Relaxed structures from a DFT study of these cases:
- HfCl4 adsorbed on a full inhibitor layer of acetic acid (bound by AcOH → C2H3O2* + ½ H2; 7.2 per nm²) on bare Pt(111)
- the reaction [C2H3O2]* + HfCl4 → Cl* + [C2H3O2]HfCl3* at a full inhibitor layer of acetic acid (bound by AcOH → C2H3O2* + ½ H2; 7.2 per nm²) on bare Pt(111)
- the reaction HfCl4 → HfCl3* + Cl* at a full inhibitor layer of acetic acid (bound by AcOH → C2H3O2* + ½ H2; 7.2 per nm²) on bare Pt(111)
- HfCl4 adsorbed on a full inhibitor layer of acetic acid (bound by AcOH → C2H3O2* + ½ H2; 7.2 per nm²), less one molecule per cell, on bare Pt(111)
- the reaction HfCl4 → HfCl3* + Cl* at a full inhibitor layer of acetic acid (bound by AcOH → C2H3O2* + ½ H2; 7.2 per nm²), less one molecule per cell, on bare Pt(111)

They can include metastable forms and reference structures, such as a clean host or a free molecule. Learned potentials proposed many of the starting structures, and made any amorphous part.

A slab (C24Cl4H36HfO24Pt100), relaxed in r2SCAN+rVV10 with the first 50 atoms held:
189
Lattice="13.878 0 0 -6.939 12.0187 0 0 0 30" pbc="T T F"
Pt 0 1.602 6
Pt 2.776 1.602 6
Pt 5.551 1.602 6
Pt 8.327 1.602 6
Pt 11.102 1.602 6
Pt -1.388 4.006 6
Pt 1.388 4.006 6
Pt 4.163 4.006 6
Pt 6.939 4.006 6
Pt 9.715 4.006 6
Pt -2.776 6.41 6
Pt 0 6.41 6
Pt 2.776 6.41 6
Pt 5.551 6.41 6
Pt 8.327 6.41 6
Pt -4.163 8.814 6
Pt -1.388 8.814 6
Pt 1.388 8.814 6
Pt 4.163 8.814 6
Pt 6.939 8.814 6
Pt -5.551 11.217 6
Pt -2.776 11.217 6
Pt 0 11.217 6
Pt 2.776 11.217 6
Pt 5.551 11.217 6
Pt 1.388 0.801 8.266
Pt 4.163 0.801 8.266
Pt 6.939 0.801 8.266
Pt 9.715 0.801 8.266
Pt 12.49 0.801 8.266
Pt 0 3.205 8.266
Pt 2.776 3.205 8.266
Pt 5.551 3.205 8.266
Pt 8.327 3.205 8.266
Pt 11.102 3.205 8.266
Pt -1.388 5.609 8.266
Pt 1.388 5.609 8.266
Pt 4.163 5.609 8.266
Pt 6.939 5.609 8.266
Pt 9.715 5.609 8.266
Pt -2.776 8.012 8.266
Pt 0 8.012 8.266
Pt 2.776 8.012 8.266
Pt 5.551 8.012 8.266
Pt 8.327 8.012 8.266
Pt -4.163 10.416 8.266
Pt -1.388 10.416 8.266
Pt 1.388 10.416 8.266
Pt 4.163 10.416 8.266
Pt 6.939 10.416 8.266
Pt 0.007 0.031 10.516
Pt 5.558 0 10.532
Pt -1.379 2.395 10.507
Pt 1.423 2.4 10.513
Pt 4.167 2.437 10.511
Pt 6.927 2.386 10.542
Pt 9.692 2.383 10.54
Pt -0.044 4.794 10.546
Pt 2.746 4.825 10.548
Pt 5.554 4.804 10.514
Pt 8.306 4.815 10.508
Pt 11.073 4.779 10.541
Pt -1.419 7.23 10.506
Pt 1.329 7.19 10.517
Pt 6.899 7.202 10.508
Pt 9.707 7.179 10.496
Pt -2.776 9.623 10.464
Pt 2.76 9.59 10.509
Pt 5.546 9.609 10.549
Pt 8.29 9.629 10.482
Pt -4.153 12.009 10.539
Pt 1.418 11.991 10.517
Pt 4.186 12.012 10.549
Pt 4.128 7.218 10.552
Pt 0.006 9.619 10.563
Pt -4.213 8.811 12.677
Pt 8.277 1.542 12.81
Pt 0.016 1.632 12.804
Pt 2.782 1.616 12.791
Pt 5.504 1.597 12.799
Pt 11.078 1.562 12.793
Pt -1.526 3.955 12.824
Pt 1.306 4.019 12.791
Pt 4.112 4.048 12.8
Pt 6.887 3.998 12.796
Pt 9.598 3.978 12.797
Pt -2.88 6.413 12.795
Pt -0.159 6.373 12.808
Pt 2.643 6.419 12.809
Pt 5.464 6.407 12.808
Pt 8.265 6.436 12.783
Pt -1.461 8.82 12.793
Pt 1.309 8.795 12.818
Pt 4.12 8.803 12.819
Pt 6.896 8.789 12.798
Pt -5.554 11.203 12.789
Pt -2.821 11.18 12.794
Pt -0.017 11.201 12.817
Pt 2.794 11.178 12.795
Pt 5.6 11.224 12.812
O 11.121 1.701 14.848
O 1.284 3.886 14.844
O 8.204 1.318 14.894
O 3.035 1.568 14.874
O 5.299 1.587 14.885
O 0.264 1.864 14.934
O -1.734 3.721 14.946
O 7.106 4.005 14.886
O 9.369 4.025 14.873
O 4.203 4.268 14.885
O 5.324 6.241 14.894
O -0.447 6.315 14.898
O -2.713 6.404 14.868
O 2.457 6.582 14.882
O 8.265 6.679 14.88
O 1.335 8.552 14.904
O 7.09 8.612 14.893
O -1.624 8.99 14.891
O 4.132 9.059 14.902
O -2.794 10.926 14.886
O 3.002 11.024 14.873
O -5.696 11.195 14.863
O 5.916 11.299 14.902
O 0.134 11.37 14.901
C 7.666 0.321 15.447
C 4.164 1.54 15.428
C 11.576 2.712 15.446
C 0.831 2.87 15.437
C 8.24 4.049 15.432
C 4.733 5.269 15.438
C -1.588 6.344 15.433
C 1.842 7.53 15.441
C 7.722 7.669 15.437
C -2.258 9.929 15.439
C 3.623 10.083 15.436
C 7.059 11.262 15.432
C 7.744 0.3 16.95
C 4.157 1.458 16.932
C 11.437 2.651 16.943
C 0.978 2.926 16.934
C 8.253 4.121 16.933
C 4.646 5.292 16.94
C -1.608 6.318 16.937
C 1.73 7.422 16.938
C 7.868 7.76 16.934
C -2.421 9.825 16.932
C 3.742 10.201 16.931
C 7.088 11.286 16.936
H 10.46 2.24 17.189
H 1.956 3.337 17.177
H 3.614 5.107 17.237
H 1.356 6.429 17.186
H 8.393 8.685 17.177
H -2.941 8.894 17.162
H 4.112 11.197 17.17
H 13.381 0.066 17.299
H 8.779 0.459 17.251
H 4.976 0.822 17.265
H 3.203 1.069 17.282
H 7.142 1.119 17.347
H 12.199 1.976 17.335
H 4.303 2.465 17.329
H 8.118 3.113 17.329
H 0.218 3.599 17.334
H 5.269 4.492 17.341
H 9.204 4.516 17.283
H 7.431 4.741 17.282
H -0.964 5.514 17.292
H -2.625 6.182 17.301
H 4.984 6.249 17.332
H 8.423 6.91 17.322
H -1.205 7.26 17.309
H 1.065 8.189 17.33
H 4.414 9.44 17.323
H 6.693 10.34 17.307
H -2.986 10.669 17.319
H -5.772 11.426 17.296
H 0.44 11.372 17.343
H 0.859 1.942 17.382
H 11.561 3.633 17.394
H 2.722 7.534 17.379
H 6.879 7.807 17.392
H -1.437 9.785 17.402
H 2.753 10.085 17.378
Cl 6.256 3.063 19.808
Cl -1.853 11.502 20.106
Cl 2.556 2.306 20.168
Hf 4.689 1.659 20.748
Cl 4.89 1.788 23.035

A slab (C24Cl4H36HfO24Pt100), relaxed in r2SCAN+rVV10 with the first 50 atoms held:
189
Lattice="13.878 0 0 -6.939 12.0187 0 0 0 30" pbc="T T F"
Pt 0 1.602 6
Pt 2.776 1.602 6
Pt 5.551 1.602 6
Pt 8.327 1.602 6
Pt 11.102 1.602 6
Pt -1.388 4.006 6
Pt 1.388 4.006 6
Pt 4.163 4.006 6
Pt 6.939 4.006 6
Pt 9.715 4.006 6
Pt -2.776 6.41 6
Pt 0 6.41 6
Pt 2.776 6.41 6
Pt 5.551 6.41 6
Pt 8.327 6.41 6
Pt -4.163 8.814 6
Pt -1.388 8.814 6
Pt 1.388 8.814 6
Pt 4.163 8.814 6
Pt 6.939 8.814 6
Pt -5.551 11.217 6
Pt -2.776 11.217 6
Pt 0 11.217 6
Pt 2.776 11.217 6
Pt 5.551 11.217 6
Pt 1.388 0.801 8.266
Pt 4.163 0.801 8.266
Pt 6.939 0.801 8.266
Pt 9.715 0.801 8.266
Pt 12.49 0.801 8.266
Pt 0 3.205 8.266
Pt 2.776 3.205 8.266
Pt 5.551 3.205 8.266
Pt 8.327 3.205 8.266
Pt 11.102 3.205 8.266
Pt -1.388 5.609 8.266
Pt 1.388 5.609 8.266
Pt 4.163 5.609 8.266
Pt 6.939 5.609 8.266
Pt 9.715 5.609 8.266
Pt -2.776 8.012 8.266
Pt 0 8.012 8.266
Pt 2.776 8.012 8.266
Pt 5.551 8.012 8.266
Pt 8.327 8.012 8.266
Pt -4.163 10.416 8.266
Pt -1.388 10.416 8.266
Pt 1.388 10.416 8.266
Pt 4.163 10.416 8.266
Pt 6.939 10.416 8.266
Pt 0.006 0.035 10.515
Pt 5.554 0.007 10.531
Pt 11.124 0.001 10.547
Pt -1.378 2.402 10.509
Pt 1.423 2.404 10.516
Pt 4.165 2.441 10.511
Pt 6.926 2.392 10.539
Pt 9.693 2.394 10.538
Pt -0.04 4.798 10.547
Pt 2.747 4.828 10.549
Pt 5.554 4.808 10.517
Pt 8.307 4.822 10.51
Pt 11.078 4.785 10.541
Pt -1.417 7.234 10.505
Pt 1.33 7.193 10.516
Pt 6.898 7.205 10.508
Pt 9.709 7.183 10.497
Pt -2.777 9.629 10.464
Pt 2.758 9.595 10.507
Pt 5.544 9.612 10.549
Pt 8.288 9.632 10.483
Pt -4.156 12.012 10.544
Pt 1.416 11.998 10.512
Pt 4.127 7.221 10.552
Pt 0.003 9.624 10.56
Pt -4.211 8.824 12.677
Pt 2.781 1.636 12.798
Pt 5.499 1.612 12.799
Pt 8.273 1.556 12.797
Pt 11.079 1.578 12.792
Pt 0.016 1.652 12.809
Pt -1.531 3.971 12.827
Pt 1.309 4.036 12.797
Pt 6.882 4.016 12.8
Pt 9.591 3.986 12.801
Pt 4.112 4.07 12.806
Pt -2.88 6.426 12.795
Pt -0.158 6.385 12.808
Pt 2.647 6.442 12.809
Pt 5.467 6.426 12.81
Pt 8.267 6.449 12.785
Pt -1.458 8.834 12.793
Pt 1.315 8.813 12.814
Pt 4.128 8.827 12.82
Pt 6.901 8.807 12.798
Pt -5.55 11.222 12.793
Pt -2.823 11.193 12.8
Pt -0.019 11.213 12.808
Pt 2.798 11.196 12.791
Pt 5.604 11.245 12.812
O 11.119 1.715 14.847
O 8.207 1.335 14.875
O 3.039 1.586 14.879
O 5.302 1.606 14.885
O 0.263 1.878 14.937
O -1.736 3.736 14.948
O 1.283 3.9 14.85
O 7.103 4.017 14.893
O 9.367 4.039 14.881
O 4.206 4.29 14.891
O -0.445 6.33 14.898
O 5.329 6.262 14.896
O -2.712 6.42 14.868
O 2.456 6.599 14.881
O 8.269 6.696 14.882
O 1.337 8.57 14.9
O 7.092 8.628 14.893
O -1.611 9.005 14.892
O 4.132 9.076 14.905
O -2.777 10.944 14.897
O 3.001 11.041 14.871
O -5.699 11.21 14.866
O 5.913 11.314 14.9
O 0.141 11.384 14.889
C 7.674 0.337 15.427
C 4.169 1.564 15.435
C 11.573 2.727 15.446
C 0.83 2.883 15.443
C 8.237 4.062 15.439
C 4.739 5.29 15.442
C -1.587 6.36 15.433
C 1.841 7.547 15.439
C 7.728 7.688 15.438
C -2.225 9.954 15.447
C 3.62 10.1 15.436
C 7.056 11.275 15.433
C 7.759 0.321 16.928
C 4.166 1.496 16.937
C 11.427 2.665 16.943
C 0.972 2.937 16.94
C 8.247 4.139 16.942
C 4.653 5.318 16.944
C -1.609 6.336 16.937
C 1.723 7.443 16.935
C 7.884 7.787 16.933
C -2.331 9.871 16.948
C 3.73 10.219 16.932
C 7.078 11.294 16.937
H 8.801 0.466 17.215
H 10.441 2.268 17.181
H 1.944 3.36 17.188
H 3.616 5.157 17.239
H 1.354 6.448 17.185
H 8.427 8.705 17.164
H -2.898 8.975 17.206
H 4.094 11.217 17.173
H 13.368 0.073 17.299
H 5.001 0.893 17.283
H 3.225 1.083 17.293
H 7.169 1.151 17.318
H 12.174 1.974 17.338
H 4.282 2.508 17.331
H 8.104 3.135 17.346
H 0.2 3.599 17.337
H 5.258 4.505 17.349
H 9.2 4.529 17.292
H 7.429 4.769 17.285
H -0.966 5.534 17.295
H -2.627 6.201 17.299
H 5.011 6.27 17.333
H 8.427 6.931 17.324
H -1.208 7.28 17.308
H 1.049 8.207 17.317
H 4.401 9.461 17.331
H 6.683 10.347 17.303
H -5.783 11.433 17.3
H 0.442 11.397 17.321
H 0.862 1.95 17.383
H 11.563 3.643 17.397
H 2.71 7.567 17.383
H 6.898 7.856 17.397
H -1.333 9.768 17.377
H 2.738 10.098 17.373
H -2.829 10.748 17.353
Cl 10.119 0.727 19.903
Cl 0.693 9.877 19.877
Cl 6.404 1.449 20.159
Hf 1.151 11.988 20.687
Cl 1.283 11.849 22.977

A slab (C24Cl4H36HfO24Pt100), relaxed in r2SCAN+rVV10 with the first 50 atoms held:
189
Lattice="13.878 0 0 -6.939 12.0187 0 0 0 30" pbc="T T F"
Pt 0 1.602 6
Pt 2.776 1.602 6
Pt 5.551 1.602 6
Pt 8.327 1.602 6
Pt 11.102 1.602 6
Pt -1.388 4.006 6
Pt 1.388 4.006 6
Pt 4.163 4.006 6
Pt 6.939 4.006 6
Pt 9.715 4.006 6
Pt -2.776 6.41 6
Pt 0 6.41 6
Pt 2.776 6.41 6
Pt 5.551 6.41 6
Pt 8.327 6.41 6
Pt -4.163 8.814 6
Pt -1.388 8.814 6
Pt 1.388 8.814 6
Pt 4.163 8.814 6
Pt 6.939 8.814 6
Pt -5.551 11.217 6
Pt -2.776 11.217 6
Pt 0 11.217 6
Pt 2.776 11.217 6
Pt 5.551 11.217 6
Pt 1.388 0.801 8.266
Pt 4.163 0.801 8.266
Pt 6.939 0.801 8.266
Pt 9.715 0.801 8.266
Pt 12.49 0.801 8.266
Pt 0 3.205 8.266
Pt 2.776 3.205 8.266
Pt 5.551 3.205 8.266
Pt 8.327 3.205 8.266
Pt 11.102 3.205 8.266
Pt -1.388 5.609 8.266
Pt 1.388 5.609 8.266
Pt 4.163 5.609 8.266
Pt 6.939 5.609 8.266
Pt 9.715 5.609 8.266
Pt -2.776 8.012 8.266
Pt 0 8.012 8.266
Pt 2.776 8.012 8.266
Pt 5.551 8.012 8.266
Pt 8.327 8.012 8.266
Pt -4.163 10.416 8.266
Pt -1.388 10.416 8.266
Pt 1.388 10.416 8.266
Pt 4.163 10.416 8.266
Pt 6.939 10.416 8.266
Pt 0.014 0.044 10.517
Pt 2.753 0.026 10.51
Pt 5.589 0.028 10.492
Pt 8.392 0.009 10.528
Pt -1.368 2.418 10.514
Pt 1.433 2.429 10.531
Pt 4.179 2.448 10.51
Pt 6.939 2.415 10.548
Pt 9.7 2.415 10.548
Pt -0.036 4.807 10.542
Pt 2.759 4.841 10.548
Pt 5.562 4.825 10.521
Pt 8.309 4.845 10.507
Pt 11.066 4.808 10.542
Pt -1.426 7.231 10.453
Pt 1.335 7.214 10.5
Pt 4.13 7.237 10.544
Pt 6.901 7.224 10.524
Pt -5.554 9.624 10.545
Pt -2.81 9.636 10.467
Pt 2.781 9.622 10.515
Pt 5.565 9.629 10.548
Pt 0.031 9.663 10.508
Pt 11.149 0.021 10.56
Pt 9.701 7.211 10.578
Pt -0.084 6.522 12.744
Pt -1.396 8.947 12.685
Pt -2.747 11.308 12.71
Pt 8.323 1.641 12.815
Pt 0.036 1.747 12.816
Pt 2.824 1.705 12.806
Pt 5.545 1.688 12.807
Pt 11.1 1.678 12.798
Pt -1.488 4.066 12.815
Pt 1.333 4.122 12.801
Pt 4.128 4.137 12.806
Pt 6.915 4.091 12.801
Pt 9.634 4.132 12.806
Pt 2.682 6.538 12.803
Pt 5.484 6.486 12.806
Pt -2.829 6.567 12.82
Pt 8.304 6.566 12.835
Pt 1.362 8.911 12.801
Pt 4.168 8.924 12.817
Pt 6.936 8.889 12.808
Pt -5.499 11.34 12.808
Pt 0.002 11.299 12.802
Pt 2.833 11.284 12.815
Pt 5.644 11.334 12.828
Pt -4.126 8.979 12.856
O 11.138 1.808 14.842
O 1.279 4 14.841
Cl -1.433 6.757 14.833
O 8.234 1.399 14.874
O 3.073 1.602 14.891
O 5.332 1.62 14.89
O 0.296 1.96 14.935
O -1.713 3.828 14.9
O 7.116 4.036 14.869
O 9.378 4.13 14.859
O 4.19 4.316 14.88
O 5.253 6.314 14.874
O 2.396 6.649 14.858
O 8.045 6.679 14.896
O 1.267 8.613 14.879
O 6.968 8.668 14.852
O 4.109 9.099 14.887
O 3.03 11.092 14.881
O -5.671 11.281 14.876
O 0.185 11.441 14.867
O 5.941 11.368 14.899
O -4.068 8.774 15.026
H -2.673 10.972 15.044
C 7.697 0.399 15.43
C 11.602 2.829 15.428
C 0.838 2.98 15.445
C 8.249 4.089 15.427
C 4.672 5.344 15.436
C 1.73 7.567 15.422
C 7.445 7.651 15.437
C 3.596 10.113 15.442
C 7.08 11.326 15.444
C 4.203 1.607 15.454
H -1.402 9.828 15.498
C -2.354 10.263 15.818
C -3.347 9.176 15.944
H -2.18 10.75 16.774
C 7.748 0.38 16.927
C 11.495 2.808 16.923
C 0.976 3.054 16.938
C 8.283 4.094 16.921
C 4.538 5.418 16.928
C 1.462 7.371 16.881
C 7.283 7.635 16.92
C 3.634 10.154 16.942
C 7.091 11.316 16.944
C 4.209 1.59 16.956
H 0.953 6.415 17.01
O -3.466 8.6 17.111
H 8.789 0.456 17.241
H 10.602 2.26 17.214
H 1.986 3.384 17.175
H 3.576 5.007 17.229
H 6.3 8.033 17.171
H 13.365 0.075 17.317
H 5 0.939 17.324
H 3.246 1.264 17.34
H 7.22 1.255 17.308
H 12.359 2.274 17.322
H 4.415 2.602 17.309
H 8.65 3.127 17.262
H 0.282 3.806 17.319
H 11.488 3.818 17.327
H 7.302 4.27 17.347
H 8.974 4.863 17.266
H 4.63 6.448 17.263
H 7.409 6.645 17.345
H 0.838 8.166 17.28
H 4.27 9.363 17.333
H 2.619 10.029 17.326
H 6.709 10.355 17.289
H 4.001 11.129 17.26
H -5.777 11.458 17.324
H 0.362 11.49 17.326
H 0.777 2.094 17.407
H 5.334 4.84 17.399
H 2.405 7.322 17.426
H 8.045 8.28 17.357
Cl -0.867 9.447 18.794
Cl -1.353 6.065 18.921
Hf -2.803 7.962 18.872
O 9.528 6.718 19.111
O 7.61 5.664 19.509
C 8.713 6.006 19.882
Cl -3.627 9.2 20.712
H 10.25 5.174 21.104
C 9.282 5.663 21.228
H 8.6 5.023 21.78
H 9.461 6.586 21.783

A slab (C24Cl4H36HfO24Pt100), relaxed in r2SCAN+rVV10 with the first 50 atoms held:
189
Lattice="13.878 0 0 -6.939 12.0187 0 0 0 30" pbc="T T F"
Pt 0 1.602 6
Pt 2.776 1.602 6
Pt 5.551 1.602 6
Pt 8.327 1.602 6
Pt 11.102 1.602 6
Pt -1.388 4.006 6
Pt 1.388 4.006 6
Pt 4.163 4.006 6
Pt 6.939 4.006 6
Pt 9.715 4.006 6
Pt -2.776 6.41 6
Pt 0 6.41 6
Pt 2.776 6.41 6
Pt 5.551 6.41 6
Pt 8.327 6.41 6
Pt -4.163 8.814 6
Pt -1.388 8.814 6
Pt 1.388 8.814 6
Pt 4.163 8.814 6
Pt 6.939 8.814 6
Pt -5.551 11.217 6
Pt -2.776 11.217 6
Pt 0 11.217 6
Pt 2.776 11.217 6
Pt 5.551 11.217 6
Pt 1.388 0.801 8.266
Pt 4.163 0.801 8.266
Pt 6.939 0.801 8.266
Pt 9.715 0.801 8.266
Pt 12.49 0.801 8.266
Pt 0 3.205 8.266
Pt 2.776 3.205 8.266
Pt 5.551 3.205 8.266
Pt 8.327 3.205 8.266
Pt 11.102 3.205 8.266
Pt -1.388 5.609 8.266
Pt 1.388 5.609 8.266
Pt 4.163 5.609 8.266
Pt 6.939 5.609 8.266
Pt 9.715 5.609 8.266
Pt -2.776 8.012 8.266
Pt 0 8.012 8.266
Pt 2.776 8.012 8.266
Pt 5.551 8.012 8.266
Pt 8.327 8.012 8.266
Pt -4.163 10.416 8.266
Pt -1.388 10.416 8.266
Pt 1.388 10.416 8.266
Pt 4.163 10.416 8.266
Pt 6.939 10.416 8.266
Pt 0.018 0.032 10.518
Pt 2.762 0.013 10.511
Pt 5.589 0.018 10.491
Pt 8.389 0 10.526
Pt -1.367 2.401 10.508
Pt 1.435 2.415 10.523
Pt 4.184 2.438 10.512
Pt -0.029 4.791 10.541
Pt 2.764 4.831 10.55
Pt 5.568 4.813 10.52
Pt 8.316 4.833 10.511
Pt 11.072 4.789 10.54
Pt -1.42 7.214 10.451
Pt 1.341 7.202 10.501
Pt 4.139 7.226 10.55
Pt 6.906 7.21 10.525
Pt -5.55 9.612 10.546
Pt -2.802 9.62 10.461
Pt 2.782 9.609 10.514
Pt 5.57 9.618 10.549
Pt 0.031 9.653 10.507
Pt 11.145 0.007 10.555
Pt 6.942 2.404 10.555
Pt 9.702 2.404 10.551
Pt 9.704 7.201 10.569
Pt -0.075 6.461 12.741
Pt -1.379 8.893 12.682
Pt -2.728 11.25 12.709
Pt 2.839 1.639 12.796
Pt 5.558 1.628 12.813
Pt 8.337 1.587 12.82
Pt 11.116 1.606 12.794
Pt 0.055 1.677 12.808
Pt -1.48 3.996 12.811
Pt 6.926 4.026 12.809
Pt 1.345 4.061 12.795
Pt 4.143 4.071 12.8
Pt 9.64 4.065 12.81
Pt 5.495 6.428 12.812
Pt -2.816 6.496 12.802
Pt 2.689 6.471 12.807
Pt 8.309 6.495 12.827
Pt 6.954 8.821 12.811
Pt -4.104 8.916 12.842
Pt 1.38 8.857 12.792
Pt 4.177 8.851 12.816
Pt 0.024 11.242 12.799
Pt 2.858 11.225 12.809
Pt -5.486 11.273 12.807
Pt 5.664 11.258 12.818
O 11.146 1.746 14.835
O 1.293 3.94 14.836
Cl -1.369 6.682 14.797
O 8.246 1.353 14.885
O 3.067 1.544 14.875
O 5.327 1.551 14.903
O 0.298 1.905 14.922
O -1.706 3.766 14.895
O 7.133 4.004 14.887
O 9.395 4.091 14.873
O 4.204 4.257 14.869
O 5.277 6.253 14.889
O 2.405 6.611 14.87
O 8.099 6.633 14.896
O 1.276 8.576 14.869
O 7.018 8.62 14.866
O 4.131 9.049 14.885
O 3.042 11.037 14.879
O -5.665 11.231 14.872
O 5.946 11.316 14.882
O 0.209 11.389 14.864
O -4.005 8.694 14.983
H -2.652 10.912 15.061
C 7.717 0.345 15.432
C 11.605 2.769 15.422
C 0.839 2.923 15.437
C 8.266 4.074 15.44
C 4.694 5.276 15.433
C 1.739 7.534 15.422
C 7.548 7.628 15.445
C 3.617 10.063 15.438
C 7.084 11.28 15.435
C 4.19 1.528 15.452
H -1.32 9.868 15.592
C -2.33 10.209 15.837
C -3.233 9.037 15.895
H -2.29 10.691 16.815
C 7.772 0.308 16.93
C 11.474 2.753 16.915
C 0.951 3 16.931
C 8.291 4.117 16.939
C 4.552 5.314 16.927
C 1.465 7.362 16.885
C 7.505 7.666 16.94
C 3.668 10.108 16.938
C 7.08 11.289 16.933
C 4.157 1.472 16.953
H 0.924 6.424 17.025
O -3.199 8.331 16.974
H 8.812 0.402 17.243
H 10.518 2.306 17.18
H 1.942 3.367 17.188
H 3.516 5.093 17.184
H 4.054 11.079 17.248
H 13.394 0.092 17.283
H 3.269 0.942 17.292
H 5.05 0.991 17.342
H 7.224 1.165 17.323
H 12.263 2.122 17.327
H 4.119 2.495 17.331
H 8.402 3.097 17.309
H 0.221 3.725 17.299
H 11.564 3.757 17.325
H 7.361 4.527 17.322
H 9.14 4.707 17.284
H 4.836 6.287 17.319
H 6.472 7.811 17.257
H 0.862 8.178 17.273
H 8.087 8.519 17.291
H 4.298 9.309 17.323
H 2.656 9.999 17.332
H 6.633 10.359 17.287
H -5.79 11.37 17.332
H 0.403 11.406 17.319
H 0.78 2.032 17.395
H 5.188 4.545 17.366
H 7.918 6.765 17.379
H 2.406 7.296 17.432
Cl -1.61 6.088 18.526
Hf -2.73 8.195 18.933
Cl -0.706 9.429 19.2
Cl -4.127 10.165 19.26
O 9.401 6.999 19.548
C 9.772 7.059 20.766
O -3.032 7.687 21.034
H 8.427 5.57 21.475
C 8.953 6.446 21.846
H 8.209 7.182 22.16
H 9.575 6.202 22.704

A slab (C24H36O24Pt100), relaxed in r2SCAN+rVV10 with the first 50 atoms held:
184
Lattice="13.878 0 0 -6.939 12.0187 0 0 0 25" pbc="T T F"
Pt 0 1.602 6
Pt 2.776 1.602 6
Pt 5.551 1.602 6
Pt 8.327 1.602 6
Pt 11.102 1.602 6
Pt -1.388 4.006 6
Pt 1.388 4.006 6
Pt 4.163 4.006 6
Pt 6.939 4.006 6
Pt 9.715 4.006 6
Pt -2.776 6.41 6
Pt 0 6.41 6
Pt 2.776 6.41 6
Pt 5.551 6.41 6
Pt 8.327 6.41 6
Pt -4.163 8.814 6
Pt -1.388 8.814 6
Pt 1.388 8.814 6
Pt 4.163 8.814 6
Pt 6.939 8.814 6
Pt -5.551 11.217 6
Pt -2.776 11.217 6
Pt 0 11.217 6
Pt 2.776 11.217 6
Pt 5.551 11.217 6
Pt 1.388 0.801 8.266
Pt 4.163 0.801 8.266
Pt 6.939 0.801 8.266
Pt 9.715 0.801 8.266
Pt 12.49 0.801 8.266
Pt 0 3.205 8.266
Pt 2.776 3.205 8.266
Pt 5.551 3.205 8.266
Pt 8.327 3.205 8.266
Pt 11.102 3.205 8.266
Pt -1.388 5.609 8.266
Pt 1.388 5.609 8.266
Pt 4.163 5.609 8.266
Pt 6.939 5.609 8.266
Pt 9.715 5.609 8.266
Pt -2.776 8.012 8.266
Pt 0 8.012 8.266
Pt 2.776 8.012 8.266
Pt 5.551 8.012 8.266
Pt 8.327 8.012 8.266
Pt -4.163 10.416 8.266
Pt -1.388 10.416 8.266
Pt 1.388 10.416 8.266
Pt 4.163 10.416 8.266
Pt 6.939 10.416 8.266
Pt -1.41 7.206 10.445
Pt 0.017 0.026 10.519
Pt 5.585 0.001 10.495
Pt -1.371 2.393 10.521
Pt 1.435 2.403 10.521
Pt 4.185 2.43 10.506
Pt -0.027 4.772 10.524
Pt 2.765 4.826 10.541
Pt 5.574 4.803 10.517
Pt 8.325 4.837 10.511
Pt 11.075 4.78 10.524
Pt 1.376 7.213 10.47
Pt 6.902 7.205 10.534
Pt 9.681 7.23 10.545
Pt -2.794 9.6 10.475
Pt 0.029 9.639 10.522
Pt 2.786 9.61 10.518
Pt -4.169 12.016 10.507
Pt 1.44 12.008 10.533
Pt 11.14 0.009 10.573
Pt 6.943 2.393 10.554
Pt 9.698 2.393 10.563
Pt 4.153 7.221 10.556
Pt 5.567 9.617 10.552
Pt 8.323 9.612 10.56
Pt -0.079 6.424 12.713
Pt -1.373 8.801 12.722
Pt -2.725 11.184 12.71
Pt 2.833 1.599 12.774
Pt 5.554 1.59 12.8
Pt 8.344 1.553 12.832
Pt 11.126 1.63 12.822
Pt 0.043 1.678 12.807
Pt 1.344 4.049 12.792
Pt 4.151 4.036 12.783
Pt 6.945 3.997 12.798
Pt -1.453 4.053 12.83
Pt 9.659 4.057 12.806
Pt -2.762 6.436 12.76
Pt 2.684 6.436 12.795
Pt 5.502 6.4 12.819
Pt 8.342 6.478 12.827
Pt 1.355 8.801 12.797
Pt 4.171 8.826 12.818
Pt 6.966 8.796 12.816
Pt -5.491 11.222 12.792
Pt 0.012 11.191 12.818
Pt 2.844 11.203 12.814
Pt 5.65 11.254 12.82
Pt -4.053 8.824 12.889
O 3.054 1.452 14.83
O 1.337 3.906 14.836
O 4.217 4.194 14.825
O -5.682 11.26 14.832
O 8.214 1.31 14.886
O 5.31 1.472 14.861
O 11.205 1.84 14.865
O 0.297 1.896 14.913
O -1.669 3.88 14.912
O 7.148 3.984 14.855
O 9.409 4.076 14.855
O 5.299 6.185 14.878
O 2.427 6.561 14.864
O 8.175 6.652 14.895
O 1.265 8.505 14.885
O 6.969 8.568 14.861
O -4.123 9.022 14.921
O 4.107 9.036 14.884
O 3.024 11.027 14.874
O 5.931 11.285 14.881
O 0.15 11.358 14.882
H -1.776 7.769 15.144
H -1.253 9.469 15.292
C 7.652 0.324 15.447
C 4.176 1.346 15.408
C 0.894 2.882 15.43
C 11.661 2.869 15.441
C 8.276 4.049 15.425
C 4.729 5.191 15.419
C 1.766 7.477 15.427
C 7.55 7.606 15.446
C 3.6 10.054 15.436
C 7.081 11.256 15.416
C -1.848 8.675 15.757
C -3.273 9.118 15.913
H -1.426 8.485 16.743
C 7.66 0.329 16.944
C 4.159 0.998 16.859
C 11.563 2.848 16.938
C 1.1 2.896 16.916
C 8.291 4.077 16.912
C 4.63 5.163 16.904
C 1.544 7.31 16.904
C 7.503 7.625 16.939
C 3.659 10.114 16.933
C 7.12 11.208 16.912
H 4.641 0.024 16.976
O -3.682 9.546 16.987
H 2.142 3.143 17.117
H 1.003 6.375 17.063
H 3.137 0.916 17.216
H 10.582 2.478 17.226
H 3.576 5.082 17.172
H 6.623 10.296 17.239
H 4.084 11.075 17.225
H 13.502 0.037 17.314
H 8.683 0.485 17.288
H 7.05 1.156 17.318
H 12.312 2.154 17.322
H 8.356 3.049 17.274
H 5.144 4.279 17.298
H 7.374 4.482 17.331
H 9.156 4.637 17.262
H 6.541 8.016 17.265
H 0.974 8.142 17.306
H 8.295 8.299 17.281
H 4.257 9.296 17.329
H 2.645 10.06 17.33
H -5.728 11.198 17.262
H 0.333 11.408 17.331
H 4.728 1.726 17.445
H 0.854 1.936 17.36
H 0.477 3.678 17.353
H -2.143 3.838 17.353
H 5.069 6.049 17.354
H 7.658 6.635 17.358
H 2.506 7.226 17.41
O 6.042 2.754 18.678
O 6.514 4.804 19.385
C 6.286 3.589 19.597
C 6.326 3.098 21.033
H 5.928 2.088 21.115
H 7.362 3.104 21.38
H 5.769 3.778 21.677
